Relaxed structures: Hf2Ni12P7

In Hf2Ni12P7, one Hf atom in 4 (18-fold site) was replaced by Zr or W. All runs used one cell of 42 atoms, in which the atoms and the lattice relaxed.

Hf2Ni12P7 (P-6), relaxed in r2SCAN:
{"group": "P-6", "cell": {"a": 8.929, "c": 3.55}, "sites": [["Hf", "1a", 0, 0, 0], ["Hf", "1d", "1/3", "2/3", 0.5], ["Ni", "3j", 0.1016, 0.3965, 0], ["Ni", "3j", 0.3897, 0.2141, 0], ["Ni", "3k", 0.0544, 0.7703, 0.5], ["Ni", "3k", 0.5385, 0.1137, 0.5], ["P", "1e", "2/3", "1/3", 0], ["P", "3j", 0.08, 0.6272, 0], ["P", "3k", 0.2555, 0.0427, 0.5]]}

Hf2Ni12P7 (P-6), relaxed in PBEsol:
{"group": "P-6", "cell": {"a": 8.892, "c": 3.535}, "sites": [["Hf", "1a", 0, 0, 0], ["Hf", "1d", "1/3", "2/3", 0.5], ["Ni", "3j", 0.1023, 0.7072, 0], ["Ni", "3j", 0.3892, 0.1762, 0], ["Ni", "3k", 0.0537, 0.2848, 0.5], ["Ni", "3k", 0.5387, 0.4255, 0.5], ["P", "1e", "2/3", "1/3", 0], ["P", "3j", 0.0787, 0.4534, 0], ["P", "3k", 0.2549, 0.213, 0.5]]}

Hf2Ni12P7 (P-6), relaxed in HSE06:
{"group": "P-6", "cell": {"a": 8.913, "c": 3.535}, "sites": [["Hf", "1a", 0, 0, 0], ["Hf", "1d", "1/3", "2/3", 0.5], ["Ni", "3j", 0.1012, 0.3972, 0], ["Ni", "3j", 0.3914, 0.214, 0], ["Ni", "3k", 0.0532, 0.7714, 0.5], ["Ni", "3k", 0.54, 0.1133, 0.5], ["P", "1e", "2/3", "1/3", 0], ["P", "3j", 0.08, 0.6282, 0], ["P", "3k", 0.2556, 0.0425, 0.5]]}

Zr substituting for Hf (18-fold site) in Hf2Ni12P7 (P-6), 1 in 4, relaxed in r2SCAN:
{"group": "P-6", "cell": {"a": 8.93, "c": 7.112}, "sites": [["Hf", "1b", 0, 0, 0.5], ["Hf", "2h", "1/3", "2/3", 0.2499], ["Ni", "3j", 0.1013, 0.3969, 0], ["Ni", "3j", 0.3898, 0.2141, 0], ["Ni", "3k", 0.1015, 0.397, 0.5], ["Ni", "3k", 0.3897, 0.214, 0.5], ["Ni", "6l", 0.0549, 0.7695, 0.251], ["Ni", "6l", 0.5391, 0.1148, 0.2503], ["P", "1e", "2/3", "1/3", 0], ["P", "1f", "2/3", "1/3", 0.5], ["P", "3j", 0.0801, 0.6279, 0], ["P", "3k", 0.0801, 0.6275, 0.5], ["P", "6l", 0.2561, 0.0427, 0.2504], ["Zr", "1a", 0, 0, 0]]}

Zr substituting for Hf (18-fold site) in Hf2Ni12P7 (P-6), 1 in 4, relaxed in PBEsol:
{"group": "P-6", "cell": {"a": 8.893, "c": 7.08}, "sites": [["Hf", "1b", 0, 0, 0.5], ["Hf", "2h", "1/3", "2/3", 0.2499], ["Ni", "3j", 0.1023, 0.3956, 0], ["Ni", "3j", 0.3894, 0.213, 0], ["Ni", "3k", 0.1024, 0.3958, 0.5], ["Ni", "3k", 0.3893, 0.2129, 0.5], ["Ni", "6l", 0.0541, 0.7681, 0.2509], ["Ni", "6l", 0.5392, 0.1142, 0.2502], ["P", "1e", "2/3", "1/3", 0], ["P", "1f", "2/3", "1/3", 0.5], ["P", "3j", 0.0787, 0.6258, 0], ["P", "3k", 0.0787, 0.6255, 0.5], ["P", "6l", 0.2553, 0.0419, 0.2503], ["Zr", "1a", 0, 0, 0]]}

Zr substituting for Hf (18-fold site) in Hf2Ni12P7 (P-6), 1 in 4, relaxed in HSE06:
{"group": "P-6", "cell": {"a": 8.912, "c": 7.079}, "sites": [["Hf", "1b", 0, 0, 0.5], ["Hf", "2h", "1/3", "2/3", 0.2499], ["Ni", "3j", 0.1007, 0.3972, 0], ["Ni", "3j", 0.3914, 0.2142, 0], ["Ni", "3k", 0.1008, 0.3975, 0.5], ["Ni", "3k", 0.3915, 0.2141, 0.5], ["Ni", "6l", 0.0538, 0.7707, 0.2509], ["Ni", "6l", 0.5402, 0.1139, 0.2501], ["P", "1e", "2/3", "1/3", 0], ["P", "1f", "2/3", "1/3", 0.5], ["P", "3j", 0.0801, 0.6287, 0], ["P", "3k", 0.0802, 0.6285, 0.5], ["P", "6l", 0.256, 0.0426, 0.2503], ["Zr", "1a", 0, 0, 0]]}

W substituting for Hf (18-fold site) in Hf2Ni12P7 (P-6), 1 in 4, relaxed in r2SCAN:
{"group": "P-6", "cell": {"a": 8.927, "c": 7.031}, "sites": [["Hf", "1b", 0, 0, 0.5], ["Hf", "2h", "1/3", "2/3", 0.251], ["Ni", "3j", 0.1015, 0.7082, 0], ["Ni", "3j", 0.3882, 0.1729, 0], ["Ni", "3k", 0.1008, 0.7064, 0.5], ["Ni", "3k", 0.3888, 0.1747, 0.5], ["Ni", "6l", 0.0544, 0.2848, 0.2483], ["Ni", "6l", 0.5359, 0.4226, 0.2492], ["P", "1e", "2/3", "1/3", 0], ["P", "1f", "2/3", "1/3", 0.5], ["P", "3j", 0.0806, 0.4572, 0], ["P", "3k", 0.0795, 0.4533, 0.5], ["P", "6l", 0.2506, 0.2085, 0.247], ["W", "1a", 0, 0, 0]]}

W substituting for Hf (18-fold site) in Hf2Ni12P7 (P-6), 1 in 4, relaxed in PBEsol:
{"group": "P-6", "cell": {"a": 8.893, "c": 7.0}, "sites": [["Hf", "1b", 0, 0, 0.5], ["Hf", "2h", "1/3", "2/3", 0.251], ["Ni", "3j", 0.1021, 0.3922, 0], ["Ni", "3j", 0.3882, 0.2144, 0], ["Ni", "3k", 0.1016, 0.3928, 0.5], ["Ni", "3k", 0.3885, 0.2132, 0.5], ["Ni", "6l", 0.0538, 0.7678, 0.2484], ["Ni", "6l", 0.5358, 0.1126, 0.2494], ["P", "1e", "2/3", "1/3", 0], ["P", "1f", "2/3", "1/3", 0.5], ["P", "3j", 0.0795, 0.6218, 0], ["P", "3k", 0.0783, 0.6239, 0.5], ["P", "6l", 0.2497, 0.0413, 0.247], ["W", "1a", 0, 0, 0]]}

W substituting for Hf (18-fold site) in Hf2Ni12P7 (P-6), 1 in 4, relaxed in HSE06:
{"group": "P-6", "cell": {"a": 8.912, "c": 6.992}, "sites": [["Hf", "1b", 0, 0, 0.5], ["Hf", "2h", "1/3", "2/3", 0.2511], ["Ni", "3j", 0.1014, 0.3938, 0], ["Ni", "3j", 0.3893, 0.2151, 0], ["Ni", "3k", 0.1001, 0.3953, 0.5], ["Ni", "3k", 0.3903, 0.2144, 0.5], ["Ni", "6l", 0.0536, 0.7719, 0.2477], ["Ni", "6l", 0.5379, 0.113, 0.2491], ["P", "1e", "2/3", "1/3", 0], ["P", "1f", "2/3", "1/3", 0.5], ["P", "3j", 0.0803, 0.6237, 0], ["P", "3k", 0.0795, 0.628, 0.5], ["P", "6l", 0.251, 0.0422, 0.2469], ["W", "1a", 0, 0, 0]]}
